Relaxed crystal structures

Pr4PdO7 (C2/m), relaxed in r2SCAN+rVV10:
{"group": "C2/m", "cell": {"a": 13.281, "b": 4.027, "c": 9.218, "beta": 133.46}, "sites": [["Pr", "4i", 0.2539, 0, 0.8451], ["Pr", "4i", 0.4155, 0, 0.6114], ["Pd", "2a", 0, 0, 0], ["O", "2b", 0, 0.5, 0], ["O", "4i", 0.0879, 0, 0.8878], ["O", "4i", 0.2043, 0, 0.5545], ["O", "4i", 0.367, 0, 0.3027]]}

NaPrO2 (I41/amd), relaxed in r2SCAN+rVV10:
{"group": "I4_1/amd", "origin": 1, "cell": {"a": 4.778, "c": 10.984}, "sites": [["Pr", "4a", 0, 0, 0], ["Na", "4b", 0, 0, 0.5], ["O", "8e", 0, 0, 0.221]]}

LiPrO2 (P21/c), relaxed in r2SCAN+rVV10:
{"group": "P2_1/c", "cell": {"a": 5.788, "b": 6.143, "c": 5.78, "beta": 102.34}, "sites": [["Pr", "4e", 0.2993, 0.0696, 0.1978], ["Li", "4e", 0.162, 0.6427, 0.1813], ["O", "4e", 0.0735, 0.3707, 0.2923], ["O", "4e", 0.4086, 0.7617, 0.4837]]}

SrPr2Al2O7 (I4/mmm), relaxed in r2SCAN+rVV10:
{"group": "I4/mmm", "cell": {"a": 3.725, "c": 20.329}, "sites": [["Sr", "2b", 0, 0, 0.5], ["Pr", "4e", 0, 0, 0.3196], ["Al", "4e", 0, 0, 0.0906], ["O", "2a", 0, 0, 0], ["O", "8g", 0, 0.5, 0.1003], ["O", "4e", 0, 0, 0.201]]}

SrPr2Sc2O7 (Cmc21), relaxed in r2SCAN+rVV10:
{"group": "Cmc2_1", "cell": {"a": 20.306, "b": 5.799, "c": 5.671}, "sites": [["Sr", "4a", 0, 0.2325, 0.725], ["Pr", "8b", 0.1832, 0.2282, 0.7383], ["Sc", "8b", 0.0975, 0.2597, 0.23], ["O", "4a", 0, 0.3297, 0.23], ["O", "8b", 0.2071, 0.1733, 0.2091], ["O", "8b", 0.123, 0.4934, 0.4856], ["O", "8b", 0.0924, 0.0017, 0.9772]]}

BaPr2Sc2O7 (P42/mnm), relaxed in r2SCAN+rVV10:
{"group": "P4_2/mnm", "cell": {"a": 5.792, "c": 20.444}, "sites": [["Ba", "4f", 0.2592, 0.2592, 0], ["Pr", "8j", 0.2719, 0.2719, 0.1836], ["Sc", "8j", 0.2564, 0.2564, 0.3997], ["O", "4g", 0.7835, 0.2165, 0], ["O", "8j", 0.1916, 0.1916, 0.2918], ["O", "8h", 0, 0.5, 0.1114], ["O", "4e", 0, 0, 0.1267], ["O", "4e", 0, 0, 0.4062]]}

CaPr2Sc2O7 (Cmc21), relaxed in r2SCAN+rVV10:
{"group": "Cmc2_1", "cell": {"a": 20.254, "b": 5.684, "c": 5.702}, "sites": [["Ca", "4a", 0, 0.226, 0.7], ["Pr", "8b", 0.184, 0.2364, 0.7781], ["Sc", "8b", 0.0929, 0.261, 0.2439], ["O", "4a", 0, 0.3685, 0.2913], ["O", "8b", 0.2046, 0.168, 0.2118], ["O", "8b", 0.1236, 0.4708, 0.5212], ["O", "8b", 0.0821, 0.0361, 0.955]]}

BaPr2Lu2O7 (Cmc21), relaxed in r2SCAN+rVV10:
{"group": "Cmc2_1", "cell": {"a": 20.82, "b": 6.026, "c": 5.974}, "sites": [["Ba", "4a", 0, 0.2274, 0.73], ["Pr", "8b", 0.1872, 0.2267, 0.7757], ["Lu", "8b", 0.1018, 0.2607, 0.2469], ["O", "4a", 0, 0.3303, 0.2531], ["O", "8b", 0.2105, 0.1503, 0.189], ["O", "8b", 0.1329, 0.4738, 0.5203], ["O", "8b", 0.0948, 0.0233, 0.9689]]}

SrPr2Lu2O7 (P21), relaxed in r2SCAN:
{"group": "P2_1", "cell": {"a": 5.857, "b": 6.072, "c": 10.768, "beta": 105.75}, "sites": [["Pr", "2a", 0.2324, 0.695, 0.0023], ["Pr", "2a", 0.4321, 0.8126, 0.3808], ["Sr", "2a", 0.0554, 0.8038, 0.6185], ["Lu", "2a", 0.3546, 0.2533, 0.199], ["Lu", "2a", 0.1605, 0.2499, 0.8007], ["O", "2a", 0.3812, 0.3072, 0.0016], ["O", "2a", 0.3625, 0.1989, 0.4113], ["O", "2a", 0.9337, 0.206, 0.5995], ["O", "2a", 0.5525, 0.5622, 0.2454], ["O", "2a", 0.3332, 0.544, 0.7516], ["O", "2a", 0.1247, 0.9494, 0.1521], ["O", "2a", 0.9831, 0.9474, 0.8554]]}

SrPr2Sc2O7 (P21), relaxed in r2SCAN+rVV10:
{"group": "P2_1", "cell": {"a": 5.672, "b": 5.783, "c": 10.605, "beta": 105.4}, "sites": [["Pr", "2a", 0.2377, 0.703, 0.0001], ["Pr", "2a", 0.4251, 0.8029, 0.3728], ["Sr", "2a", 0.0586, 0.7924, 0.6259], ["Sc", "2a", 0.3526, 0.2555, 0.1949], ["Sc", "2a", 0.1599, 0.2525, 0.8035], ["O", "2a", 0.3508, 0.2874, 0.001], ["O", "2a", 0.3879, 0.2172, 0.4063], ["O", "2a", 0.9642, 0.2301, 0.6043], ["O", "2a", 0.5587, 0.5551, 0.2305], ["O", "2a", 0.3501, 0.5423, 0.7723], ["O", "2a", 0.1186, 0.9619, 0.1584], ["O", "2a", 0.9666, 0.9613, 0.8468]]}

BaPr2Lu2O7 (P21), relaxed in r2SCAN:
{"group": "P2_1", "cell": {"a": 5.896, "b": 6.079, "c": 11.01, "beta": 105.37}, "sites": [["Pr", "2a", 0.2337, 0.695, 0.0048], ["Pr", "2a", 0.4277, 0.8087, 0.3756], ["Ba", "2a", 0.0603, 0.7852, 0.6185], ["Lu", "2a", 0.3496, 0.2515, 0.1942], ["Lu", "2a", 0.1674, 0.2454, 0.8082], ["O", "2a", 0.3824, 0.3055, 0.0039], ["O", "2a", 0.3914, 0.1975, 0.4135], ["O", "2a", 0.9434, 0.2215, 0.6123], ["O", "2a", 0.542, 0.5635, 0.2379], ["O", "2a", 0.3508, 0.5341, 0.7635], ["O", "2a", 0.1154, 0.954, 0.1505], ["O", "2a", 0.9848, 0.9491, 0.8623]]}

Na3Pr2YO6 (Fddd), relaxed in r2SCAN+rVV10:
{"group": "Fddd", "origin": 1, "cell": {"a": 6.671, "b": 20.034, "c": 10.648}, "sites": [["Y", "8a", 0, 0, 0], ["Pr", "16f", 0, 0.333, 0], ["Na", "8b", 0, 0, 0.5], ["Na", "16f", 0, 0.1658, 0], ["O", "16g", 0, 0, 0.2155], ["O", "32h", 0.0045, 0.3309, 0.2269]]}

Na3Pr2YO6 (C2/c), relaxed in r2SCAN+rVV10:
{"group": "C2/c", "cell": {"a": 6.766, "b": 40.885, "c": 6.159, "beta": 123.43}, "sites": [["Pr", "4e", 0, 0.0189, 0.25], ["Pr", "4e", 0, 0.1058, 0.25], ["Pr", "4e", 0, 0.3524, 0.25], ["Pr", "4e", 0, 0.7727, 0.25], ["Y", "4e", 0, 0.4392, 0.25], ["Y", "4e", 0, 0.6858, 0.25], ["Na", "4e", 0, 0.1898, 0.25], ["Na", "4e", 0, 0.2686, 0.25], ["Na", "4e", 0, 0.5232, 0.25], ["Na", "4e", 0, 0.6016, 0.25], ["Na", "4e", 0, 0.8565, 0.25], ["Na", "4e", 0, 0.9352, 0.25], ["O", "8f", 0.2393, 0.022, 0.718], ["O", "8f", 0.2519, 0.1028, 0.7168], ["O", "8f", 0.232, 0.3527, 0.7223], ["O", "8f", 0.2542, 0.7725, 0.7214], ["O", "8f", 0.236, 0.4379, 0.6965], ["O", "8f", 0.2229, 0.6871, 0.6945]]}

Na3Pr2YO6 (C2/m), relaxed in r2SCAN+rVV10:
{"group": "C2/m", "cell": {"a": 6.112, "b": 10.605, "c": 5.85, "beta": 110.19}, "sites": [["Y", "2a", 0, 0, 0], ["Pr", "4g", 0, 0.333, 0], ["Na", "2d", 0, 0.5, 0.5], ["Na", "4h", 0, 0.159, 0.5], ["O", "4i", 0.7524, 0, 0.2186], ["O", "8j", 0.2327, 0.1597, 0.2211]]}
